Relaxed surfaces of Dy3U2Ru4 (I4/mmm)

Miller indices refer to the conventional cell with roughly a = 3.4 Å, c = 30.3 Å. A slab's termination, or an adsorbate's site, needn't be the most stable one. Unless it was free, the lattice is the bulk crystal's, which may come from another functional.

A (001) slab (3 Dy, 4 Ru and 2 U atoms, net moment 1.7 μB), relaxed in r2SCAN with the first 3 atoms held:
9
Lattice="3.3723 0 0 0 3.3723 0 0 0 28.7505" pbc="T T F"
Ru 1.686 1.686 12.277
Dy 0 0 14.378
Ru 1.686 1.686 15.977
Ru 0 0 7.872
U 1.686 1.686 9.072
U 0 0 10.882
Dy 0 0 17.716
Ru 1.686 1.686 19.517
Dy 0 0 21.027

A (109) slab (15 Dy, 20 Ru and 10 U atoms, net moment 12.4 μB), relaxed in r2SCAN with the first 9 atoms held:
45
Lattice="3.3723 0 0 -1.6861 21.6429 0 0 0 25.4421" pbc="T T F"
Ru 0 2.4 12.519
U 1.686 0.224 12.744
Ru 0 7.403 12.709
Dy 1.686 9.82 12.721
Ru 0 12.238 12.734
Dy 1.686 14.56 12.652
U 1.686 19.416 12.698
Dy 1.686 5.081 12.79
Ru 0 17.24 12.923
U 0 2.452 7.844
U 1.686 4.854 7.822
Dy 1.686 19.275 7.754
Dy 1.686 9.936 7.94
Dy 1.686 14.584 7.925
Ru 0 6.63 7.959
Ru 0 12.186 8.115
Ru 0 17.144 8.19
Ru 1.686 0.294 8.251
Ru 0 4.675 10.211
Ru 0 9.772 10.24
U 0 0.135 10.296
Dy 1.686 7.402 10.342
Dy 1.686 12.189 10.346
Ru 0 14.599 10.282
Dy 1.686 16.97 10.322
U 1.686 2.597 10.373
Ru 0 19.583 10.431
Ru 0 0.057 15.011
Dy 1.686 2.67 15.12
Dy 1.686 7.451 15.096
Dy 1.686 12.238 15.1
U 1.686 17.043 15.069
U 0 19.505 15.146
Ru 0 5.042 15.16
Ru 0 9.868 15.202
Ru 0 14.965 15.231
Ru 1.686 19.347 17.191
Ru 0 2.497 17.252
Ru 0 7.454 17.328
Dy 1.686 5.057 17.517
Dy 1.686 9.705 17.502
Ru 0 13.011 17.483
U 1.686 14.787 17.62
U 0 17.188 17.598
Dy 1.686 0.366 17.688
